Relaxed structures: P63/mmc MoS2(0001) on F-43m AlP(110)

12 cells of MoS2(0001) on 5 of AlP(110), with [1-210] along [1-11]; the film is strained by +1.4% and −0.6% in the plane and +0.4% along its normal. The learned potential PET-MAD placed the film on the substrate, for up to three pairs of terminations. DFT then relaxed up to 6 Å on each side of the interface, with the rest of the substrate held and the rest of the film rigid, and the same atoms of each slab alone.

The strained slab of P63/mmc MoS2(0001) alone (48 Mo and 96 S atoms), relaxed in r2SCAN+rVV10:
144
Lattice="-7.7267 5.4636 0 -3.8633 -10.9272 0 0 0 35.84" pbc="T T F"
S -4.977 -7.288 7.102
S -7.552 -5.466 7.102
S -4.655 -4.101 7.101
S -10.127 -3.646 7.102
S -1.758 -2.734 7.102
S -7.231 -2.279 7.101
S -4.333 -0.913 7.102
S -9.806 -0.457 7.102
S -1.435 0.453 7.102
S -6.908 0.908 7.101
S -4.01 2.273 7.1
S -6.586 4.095 7.102
Mo -6.047 -8.801 8.654
Mo -3.15 -7.435 8.654
Mo -8.623 -6.98 8.654
Mo -5.725 -5.614 8.655
Mo -11.198 -5.159 8.654
Mo -2.828 -4.248 8.655
Mo -8.301 -3.793 8.655
Mo -5.403 -2.427 8.654
Mo -2.506 -1.061 8.654
Mo -7.979 -0.606 8.654
Mo -5.081 0.76 8.654
Mo -7.657 2.581 8.654
S -4.978 -7.286 10.207
S -7.554 -5.465 10.206
S -4.656 -4.099 10.206
S -10.129 -3.643 10.206
S -1.758 -2.733 10.206
S -7.231 -2.277 10.206
S -4.334 -0.912 10.206
S -9.807 -0.457 10.206
S -1.436 0.455 10.207
S -6.91 0.91 10.206
S -4.012 2.276 10.206
S -6.588 4.097 10.206
S -6.056 -8.812 13.253
S -3.159 -7.446 13.253
S -8.632 -6.991 13.253
S -5.734 -5.625 13.253
S -11.207 -5.17 13.253
S -2.837 -4.259 13.253
S -8.31 -3.804 13.253
S -5.412 -2.438 13.253
S -2.515 -1.072 13.253
S -7.988 -0.617 13.253
S -5.09 0.749 13.253
S -7.666 2.57 13.253
Mo -4.987 -7.298 14.806
Mo -7.562 -5.477 14.806
Mo -4.665 -4.111 14.806
Mo -10.138 -3.656 14.806
Mo -1.767 -2.745 14.806
Mo -7.24 -2.29 14.806
Mo -4.343 -0.924 14.806
Mo -9.816 -0.469 14.806
Mo -1.445 0.442 14.806
Mo -6.919 0.897 14.806
Mo -4.021 2.263 14.806
Mo -6.597 4.084 14.806
S -6.057 -8.812 16.36
S -3.159 -7.446 16.36
S -8.632 -6.991 16.36
S -5.735 -5.625 16.36
S -11.208 -5.169 16.36
S -2.837 -4.259 16.36
S -8.31 -3.804 16.36
S -5.413 -2.438 16.36
S -2.516 -1.072 16.36
S -7.989 -0.616 16.36
S -5.091 0.749 16.36
S -7.667 2.571 16.36
S -4.988 -7.297 19.479
S -7.563 -5.476 19.479
S -4.666 -4.11 19.479
S -10.139 -3.655 19.479
S -1.768 -2.744 19.479
S -7.241 -2.289 19.479
S -4.344 -0.923 19.479
S -9.817 -0.467 19.479
S -1.446 0.443 19.479
S -6.919 0.898 19.479
S -4.022 2.264 19.479
S -6.597 4.086 19.479
Mo -6.057 -8.811 21.031
Mo -3.16 -7.445 21.031
Mo -8.633 -6.99 21.031
Mo -5.735 -5.624 21.031
Mo -11.208 -5.169 21.031
Mo -2.838 -4.258 21.031
Mo -8.311 -3.803 21.031
Mo -5.413 -2.437 21.031
Mo -2.516 -1.071 21.031
Mo -7.989 -0.616 21.031
Mo -5.091 0.75 21.031
Mo -7.667 2.571 21.031
S -4.987 -7.298 22.584
S -7.563 -5.477 22.584
S -4.665 -4.111 22.584
S -10.138 -3.656 22.584
S -1.768 -2.745 22.584
S -7.241 -2.29 22.584
S -4.343 -0.924 22.584
S -9.816 -0.469 22.584
S -1.446 0.442 22.584
S -6.919 0.897 22.584
S -4.021 2.263 22.584
S -6.597 4.084 22.584
S -6.066 -8.82 25.635
S -3.168 -7.455 25.635
S -8.641 -6.999 25.635
S -5.744 -5.633 25.635
S -11.217 -5.178 25.635
S -2.846 -4.267 25.635
S -8.319 -3.812 25.635
S -5.422 -2.446 25.635
S -2.524 -1.08 25.635
S -7.997 -0.625 25.635
S -5.1 0.741 25.635
S -7.675 2.562 25.635
Mo -4.997 -7.309 27.187
Mo -7.572 -5.487 27.187
Mo -4.675 -4.122 27.187
Mo -10.148 -3.666 27.187
Mo -1.777 -2.756 27.187
Mo -7.251 -2.3 27.187
Mo -4.353 -0.934 27.187
Mo -9.826 -0.479 27.187
Mo -1.456 0.431 27.187
Mo -6.929 0.887 27.187
Mo -4.031 2.253 27.187
Mo -6.607 4.074 27.187
S -6.066 -8.821 28.74
S -3.168 -7.455 28.74
S -8.641 -7 28.74
S -5.744 -5.634 28.74
S -11.217 -5.179 28.74
S -2.846 -4.268 28.74
S -8.319 -3.813 28.74
S -5.422 -2.447 28.74
S -2.525 -1.081 28.74
S -7.997 -0.626 28.74
S -5.1 0.74 28.74
S -7.676 2.561 28.74
